Relaxed surfaces of Ga4NbO8 (C2/m)

Miller indices refer to the conventional cell with roughly a = 12.6 Å, b = 3.1 Å, c = 9.9 Å, beta = 124.7°. A slab's termination, or an adsorbate's site, needn't be the most stable one. Unless it was free, the lattice is the bulk crystal's, which may come from another functional.

A (20-1) slab (16 Ga, 4 Nb and 32 O atoms), relaxed in r2SCAN with the first 28 atoms held:
52
Lattice="6.0202 0 0 1.505 8.0133 0 0 0 27.5796" pbc="T T F"
Nb 3.01 0.865 9.446
Nb 6.02 0.865 9.446
O 3.01 2.712 10.169
O 6.02 2.712 10.169
Ga 1.505 3.911 10.409
Ga 4.515 3.911 10.409
O 3.01 5.3 10.472
O 6.02 5.3 10.472
O 1.505 0.245 10.774
O 4.515 0.245 10.774
Ga 3.01 6.712 11.735
Ga 6.02 6.712 11.735
O 1.505 3.65 12.333
O 4.515 3.65 12.333
O 1.505 6.526 12.75
O 4.515 6.526 12.75
Ga 3.01 3.464 13.349
Ga 6.02 3.464 13.349
O 3.01 1.918 14.31
O 6.02 1.918 14.31
O 3.01 4.876 14.611
O 6.02 4.876 14.611
Ga 1.505 6.265 14.675
Ga 4.515 6.265 14.675
O 3.01 7.463 14.915
O 6.02 7.463 14.915
Nb 1.505 1.298 15.638
Nb 4.515 1.298 15.638
O 3.01 3.337 6.19
O 6.02 3.335 6.19
Ga 1.505 3.024 7.04
Ga 4.515 3.024 7.04
O 1.503 1.506 8.173
O 4.513 1.506 8.173
O 1.504 4.492 8.435
O 4.513 4.493 8.435
Ga 3.005 5.781 8.585
Ga 6.015 5.78 8.585
O 1.496 7.012 8.582
O 4.506 7.012 8.581
O 1.514 3.164 16.502
O 4.524 3.164 16.503
Ga 3.015 4.395 16.499
Ga 6.025 4.395 16.499
O 1.506 5.684 16.649
O 4.517 5.684 16.649
O 3.011 0.657 16.911
O 6.022 0.657 16.911
Ga 1.505 7.152 18.044
Ga 4.515 7.152 18.044
O 3.01 6.841 18.894
O 6.02 6.841 18.894

A (20-1) slab (16 Ga, 4 Nb and 32 O atoms), relaxed in r2SCAN with the first 14 atoms held:
52
Lattice="6.0202 0 0 1.505 8.0133 0 0 0 27.5796" pbc="T T F"
O 3.01 3.337 6.188
O 6.02 3.335 6.188
Ga 1.505 3.024 7.038
Ga 4.515 3.024 7.038
O 1.503 1.506 8.17
O 4.513 1.506 8.171
O 1.504 4.492 8.433
O 4.513 4.493 8.433
Ga 3.005 5.781 8.583
Ga 6.015 5.78 8.583
O 1.496 7.012 8.579
O 4.506 7.012 8.579
Nb 3.01 0.865 9.444
Nb 6.02 0.865 9.444
O 3.016 2.694 10.221
O 6.026 2.694 10.221
Ga 1.509 3.875 10.432
Ga 4.519 3.875 10.432
O 3.008 5.288 10.53
O 6.018 5.288 10.53
O 1.505 0.174 10.733
O 4.515 0.174 10.733
Ga 3.009 6.705 11.783
Ga 6.019 6.705 11.783
O 1.508 3.62 12.375
O 4.518 3.62 12.375
O 1.504 6.573 12.799
O 4.514 6.573 12.799
Ga 3.013 3.475 13.401
Ga 6.023 3.475 13.401
O 3.012 2.054 14.548
O 6.022 2.054 14.548
O 3.011 4.947 14.598
O 6.022 4.947 14.598
Ga 1.504 6.401 14.729
Ga 4.514 6.401 14.729
O 3.008 7.585 14.958
O 6.018 7.585 14.958
Nb 1.507 1.356 15.858
Nb 4.517 1.356 15.858
Ga 3.012 4.47 16.493
Ga 6.022 4.469 16.493
O 1.509 3.247 16.646
O 4.519 3.248 16.647
O 1.506 5.77 16.646
O 4.516 5.77 16.646
O 3.013 0.661 17.102
O 6.024 0.661 17.102
Ga 1.507 7.102 18.156
Ga 4.517 7.102 18.157
O 3.012 6.721 18.978
O 6.022 6.72 18.978

A (20-1) slab with H2O added as an adsorbate (16 Ga, 2 H, 4 Nb and 33 O atoms), relaxed in r2SCAN with the first 14 atoms held:
55
Lattice="6.0202 0 0 1.505 8.0133 0 0 0 27.5796" pbc="T T F"
O 3.01 3.337 6.188
O 6.02 3.335 6.188
Ga 1.505 3.024 7.038
Ga 4.515 3.024 7.038
O 1.503 1.506 8.17
O 4.513 1.506 8.171
O 1.504 4.492 8.433
O 4.513 4.493 8.433
Ga 3.005 5.781 8.583
Ga 6.015 5.78 8.583
O 1.496 7.012 8.579
O 4.506 7.012 8.579
Nb 3.01 0.865 9.444
Nb 6.02 0.865 9.444
O 3.015 2.694 10.238
O 6.025 2.693 10.207
Ga 1.501 3.877 10.43
Ga 4.525 3.877 10.431
O 3.007 5.286 10.535
O 6.019 5.291 10.518
O 1.506 0.173 10.734
O 4.515 0.171 10.731
Ga 3.009 6.707 11.788
Ga 6.02 6.698 11.778
O 1.466 3.641 12.373
O 4.556 3.632 12.374
O 4.519 6.549 12.792
O 1.501 6.566 12.801
Ga 3.01 3.507 13.315
Ga 6.022 3.454 13.474
O 3.005 2.007 14.349
O 6.027 1.973 14.546
O 3.012 4.928 14.566
O 6.017 4.907 14.684
Ga 4.535 6.311 14.721
Ga 1.488 6.36 14.728
O 3.034 7.529 14.953
O 6 7.533 14.952
Nb 1.64 1.33 15.745
Nb 4.377 1.345 15.753
Ga 3.003 4.441 16.442
O 1.566 3.196 16.54
O 4.449 3.193 16.502
O 1.544 5.786 16.648
Ga 6.016 4.365 16.739
O 4.473 5.749 16.687
O 6.005 0.742 16.95
O 3.025 0.642 17.122
Ga 1.561 7.211 17.953
Ga 4.435 7.079 18.076
O 5.968 4.413 18.613
O 6.046 6.856 18.943
H 6.413 3.684 19.049
O 2.952 6.912 19.011
H 6.091 5.826 19.06

A (20-1) slab with H2O added as an adsorbate (16 Ga, 2 H, 4 Nb and 33 O atoms), relaxed in r2SCAN with the first 14 atoms held:
55
Lattice="6.0202 0 0 1.505 8.0133 0 0 0 27.5796" pbc="T T F"
O 3.01 3.337 6.188
O 6.02 3.335 6.188
Ga 1.505 3.024 7.038
Ga 4.515 3.024 7.038
O 1.503 1.506 8.17
O 4.513 1.506 8.171
O 1.504 4.492 8.433
O 4.513 4.493 8.433
Ga 3.005 5.781 8.583
Ga 6.015 5.78 8.583
O 1.496 7.012 8.579
O 4.506 7.012 8.579
Nb 3.01 0.865 9.444
Nb 6.02 0.865 9.444
O 3.015 2.694 10.235
O 6.025 2.693 10.208
Ga 1.502 3.877 10.429
Ga 4.525 3.876 10.431
O 3.007 5.286 10.536
O 6.019 5.291 10.519
O 1.505 0.174 10.734
O 4.515 0.171 10.731
Ga 3.009 6.708 11.788
Ga 6.021 6.698 11.779
O 1.468 3.637 12.373
O 4.553 3.627 12.373
O 1.502 6.57 12.802
O 4.519 6.552 12.792
Ga 3.01 3.514 13.322
Ga 6.021 3.447 13.466
O 3.004 2.027 14.376
O 6.026 1.986 14.565
O 3.013 4.938 14.566
O 6.016 4.912 14.667
Ga 4.532 6.328 14.723
Ga 1.492 6.381 14.732
O 3.036 7.544 14.951
O 5.999 7.545 14.952
Nb 1.638 1.335 15.767
Nb 4.376 1.35 15.775
Ga 3.006 4.458 16.445
O 4.46 3.207 16.526
O 1.56 3.212 16.569
O 1.533 5.785 16.642
Ga 6.018 4.393 16.664
O 4.484 5.753 16.684
O 6.01 0.738 16.956
O 3.016 0.654 17.136
Ga 1.524 7.213 17.999
Ga 4.467 7.093 18.122
O 5.978 4.385 18.632
H 6.072 5.428 18.94
O 6.046 6.795 18.933
O 2.953 6.875 18.996
H 6.627 3.823 19.065

A (20-1) slab with NH3 added as an adsorbate (16 Ga, 3 H, 1 N, 4 Nb and 32 O atoms), relaxed in r2SCAN with the first 14 atoms held:
56
Lattice="6.0202 0 0 1.505 8.0133 0 0 0 27.5796" pbc="T T F"
O 3.01 3.337 6.188
O 6.02 3.335 6.188
Ga 1.505 3.024 7.038
Ga 4.515 3.024 7.038
O 1.503 1.506 8.17
O 4.513 1.506 8.171
O 1.504 4.492 8.433
O 4.513 4.493 8.433
Ga 3.005 5.781 8.583
Ga 6.015 5.78 8.583
O 1.496 7.012 8.579
O 4.506 7.012 8.579
Nb 3.01 0.865 9.444
Nb 6.02 0.865 9.444
O 3.015 2.694 10.236
O 6.025 2.693 10.208
Ga 1.501 3.877 10.429
Ga 4.524 3.877 10.43
O 3.008 5.286 10.536
O 6.021 5.291 10.518
O 1.505 0.173 10.734
O 4.516 0.17 10.731
Ga 3.009 6.708 11.79
Ga 6.021 6.698 11.778
O 1.468 3.634 12.372
O 4.555 3.63 12.371
O 1.5 6.567 12.804
O 4.52 6.552 12.793
Ga 3.012 3.507 13.318
Ga 6.021 3.446 13.466
O 3.011 2.018 14.366
O 6.019 1.983 14.56
O 3.014 4.935 14.56
O 6.016 4.907 14.671
Ga 4.533 6.322 14.723
Ga 1.49 6.374 14.736
O 3.034 7.531 14.95
O 5.999 7.538 14.959
Nb 1.639 1.329 15.756
Nb 4.377 1.343 15.771
Ga 3.006 4.461 16.43
O 1.572 3.206 16.537
O 4.449 3.2 16.545
Ga 6.024 4.395 16.677
O 4.489 5.746 16.691
O 1.526 5.773 16.657
O 6.023 0.74 16.954
O 3.002 0.666 17.134
Ga 1.52 7.214 18.019
Ga 4.492 7.103 18.131
N 6.056 4.186 18.712
H 0.824 3.625 19.017
H 5.215 3.717 19.03
O 2.968 6.831 18.983
O 6.051 6.902 18.967
H 6.105 5.138 19.13

A (20-1) slab (16 Ga, 4 Nb and 32 O atoms), relaxed in r2SCAN with the first 14 atoms held:
52
Lattice="6.0202 0 0 1.505 8.0133 0 0 0 27.5796" pbc="T T F"
O 3.01 3.337 6.188
O 6.02 3.335 6.188
Ga 1.505 3.024 7.038
Ga 4.515 3.024 7.038
O 1.503 1.506 8.17
O 4.513 1.506 8.171
O 1.504 4.492 8.433
O 4.513 4.493 8.433
Ga 3.005 5.781 8.583
Ga 6.015 5.78 8.583
O 1.496 7.012 8.579
O 4.506 7.012 8.579
Nb 3.01 0.865 9.444
Nb 6.02 0.865 9.444
O 3.015 2.695 10.227
O 6.026 2.693 10.216
Ga 1.504 3.875 10.433
Ga 4.523 3.874 10.433
O 3.007 5.286 10.537
O 6.02 5.288 10.525
O 1.505 0.179 10.733
O 4.516 0.17 10.73
Ga 3.009 6.713 11.782
Ga 6.022 6.699 11.782
O 1.483 3.621 12.378
O 4.539 3.613 12.376
O 1.506 6.587 12.803
O 4.515 6.568 12.79
Ga 6.021 3.426 13.443
Ga 3.012 3.542 13.363
O 3.009 2.09 14.469
O 6.022 2.036 14.63
O 6.013 4.939 14.595
O 3.016 4.97 14.594
Ga 1.504 6.446 14.735
Ga 4.521 6.383 14.721
O 3.038 7.596 14.955
O 5.996 7.592 14.951
Nb 1.638 1.366 15.845
Nb 4.381 1.37 15.849
Ga 6.022 4.448 16.475
Ga 3.008 4.501 16.501
O 1.527 3.265 16.642
O 4.492 3.251 16.637
O 1.496 5.795 16.622
O 4.527 5.766 16.662
O 6.022 0.721 16.984
O 3.008 0.648 17.178
Ga 1.504 7.184 18.076
Ga 4.52 7.067 18.201
O 2.971 6.73 18.945
O 6.062 6.792 18.98
